Relaxed structures: P4/mmm TiAl(101) on Pnma SrCaSi(001)

3 cells of TiAl(101) on 1 of SrCaSi(001), with [10-1] along [010]; the film is strained by −0.5% and −4.2% in the plane and +1.2% along its normal. The learned potential PET-MAD placed the film on the substrate, for up to three pairs of terminations. DFT then relaxed up to 6 Å on each side of the interface, with the rest of the substrate held and the rest of the film rigid, and the same atoms of each slab alone.

The interface (15 Al, 10 Ca, 10 Si, 10 Sr and 15 Ti atoms), relaxed in r2SCAN+rVV10:
60
Lattice="4.911 0 0 0 8.0662 0 0 0 46.08" pbc="T T F"
Sr 3.684 3.732 6.649
Si 1.227 1.974 7.462
Ca 1.221 7.08 7.476
Ca 3.683 1.132 8.926
Si 3.678 6.144 9.08
Sr 1.227 3.935 9.859
Sr 1.23 7.945 11.141
Si 3.683 2.153 11.814
Ca 3.683 5.225 12.105
Ca 1.228 2.841 13.454
Si 1.228 5.913 13.746
Sr 3.683 0.173 14.413
Sr 3.683 4.206 15.699
Si 1.228 1.88 16.366
Ca 1.228 6.874 16.658
Ca 3.683 1.192 18.007
Si 3.683 6.186 18.298
Sr 1.228 3.86 18.966
Sr 1.228 7.893 20.252
Si 3.683 2.153 20.919
Ca 3.683 5.225 21.211
Ca 1.228 2.841 22.559
Si 1.228 5.913 22.851
Sr 3.692 0.174 23.634
Sr 3.676 4.451 24.622
Si 1.28 1.856 25.346
Ca 1.241 7.419 26.856
Ca 3.738 1.575 27.243
Sr 1.271 4.123 27.338
Si 3.672 6.082 27.776
Al 2 0.694 29.916
Al 2.006 6.048 29.91
Ti 4.461 4.713 30.049
Ti 4.476 7.384 29.965
Al 2.002 3.328 30.153
Ti 4.455 2.02 30.259
Ti 2.813 7.371 32.343
Al 0.364 0.634 32.415
Ti 2.79 1.991 32.425
Al 0.366 3.374 32.441
Ti 2.822 4.709 32.403
Al 0.388 6.043 32.379
Al 3.713 0.663 34.737
Ti 1.258 2.008 34.737
Al 3.713 3.352 34.737
Ti 1.258 4.696 34.737
Al 3.713 6.041 34.737
Ti 1.258 7.385 34.737
Ti 4.588 2.007 37.046
Ti 4.588 4.695 37.046
Ti 4.588 7.384 37.046
Al 2.132 0.662 37.073
Al 2.132 3.351 37.073
Al 2.132 6.04 37.073
Ti 3 2.005 39.357
Ti 3 4.693 39.357
Ti 3 7.382 39.357
Al 0.561 0.658 39.487
Al 0.561 3.347 39.487
Al 0.561 6.036 39.487

The strained slab of P4/mmm TiAl(101) alone (15 Al and 15 Ti atoms), relaxed in r2SCAN+rVV10:
30
Lattice="4.911 0 0 0 8.0662 0 0 0 23.04" pbc="T T F"
Al 1.986 0.678 6.756
Al 1.986 3.367 6.757
Al 1.986 6.056 6.755
Ti 4.456 2.022 6.915
Ti 4.456 4.712 6.915
Ti 4.456 7.399 6.915
Al 0.428 0.679 9.185
Ti 2.875 2.024 9.194
Al 0.428 3.368 9.185
Ti 2.875 4.713 9.194
Al 0.428 6.057 9.185
Ti 2.875 7.401 9.194
Al 3.761 0.68 11.519
Ti 1.306 2.025 11.519
Al 3.761 3.369 11.519
Ti 1.306 4.713 11.519
Al 3.761 6.058 11.519
Ti 1.306 7.402 11.519
Ti 4.635 2.023 13.828
Ti 4.635 4.712 13.828
Ti 4.635 7.401 13.828
Al 2.179 0.679 13.855
Al 2.179 3.368 13.855
Al 2.179 6.057 13.855
Ti 3.047 2.021 16.139
Ti 3.047 4.71 16.139
Ti 3.047 7.399 16.139
Al 0.608 0.675 16.269
Al 0.608 3.364 16.269
Al 0.608 6.053 16.269
